Relaxed structures: I41/amd TbVO4(110) on Pn-3m Cu2O(111)

1 cell of TbVO4(110) on 1 of Cu2O(111), with [1-11] along [10-1]; the film is strained by +3.0% and −4.7% in the plane and −0.1% along its normal. The learned potential PET-MAD placed the film on the substrate, for up to three pairs of terminations. DFT then relaxed up to 6 Å on each side of the interface, with the rest of the substrate held and the rest of the film rigid, and the same atoms of each slab alone.

The strained slab of I41/amd TbVO4(110) alone (32 O, 8 Tb and 8 V atoms), relaxed in r2SCAN+rVV10:
48
Lattice="5.996 0 0 -2.998 5.1927 0 0 0 33.6" pbc="T T F"
O 4.156 0.265 6.979
O 1.625 1.622 6.98
V 2.892 0.945 7.861
Tb 1.393 3.541 8.127
O 3.295 2.329 8.836
O -0.509 4.754 8.838
O 0.206 2.336 9.609
O 2.579 4.746 9.61
V -0.106 0.945 10.534
Tb -1.605 3.541 10.481
O 1.228 0.501 11.469
O 4.556 1.389 11.469
O 2.733 3.115 12.087
O 0.052 3.969 12.087
Tb 2.891 0.946 13.022
V 1.393 3.543 13.038
O 1.146 2.164 13.996
O 1.64 4.921 13.995
O 4.143 2.163 14.573
O -1.359 4.92 14.572
Tb -0.105 0.948 15.547
V -1.607 3.542 15.531
O -0.264 3.124 16.483
O 3.047 3.961 16.481
O 4.235 0.528 17.12
O 1.55 1.363 17.118
V 2.892 0.947 18.07
Tb 1.392 3.542 18.055
O 3.139 2.325 19.028
O -0.353 4.761 19.029
O 0.14 2.323 19.605
O 2.644 4.759 19.606
V -0.108 0.945 20.563
Tb -1.603 3.544 20.58
O 1.232 0.51 21.513
O 4.547 1.381 21.511
O 2.731 3.091 22.123
O 0.058 3.991 22.12
V 1.393 3.542 23.049
Tb 2.892 0.945 23.115
O 1.084 2.151 23.974
O 1.702 4.934 23.972
O 3.993 2.151 24.747
O -1.205 4.933 24.75
Tb -0.105 0.943 25.433
V -1.604 3.54 25.723
O -0.338 2.85 26.595
O 3.122 4.229 26.592
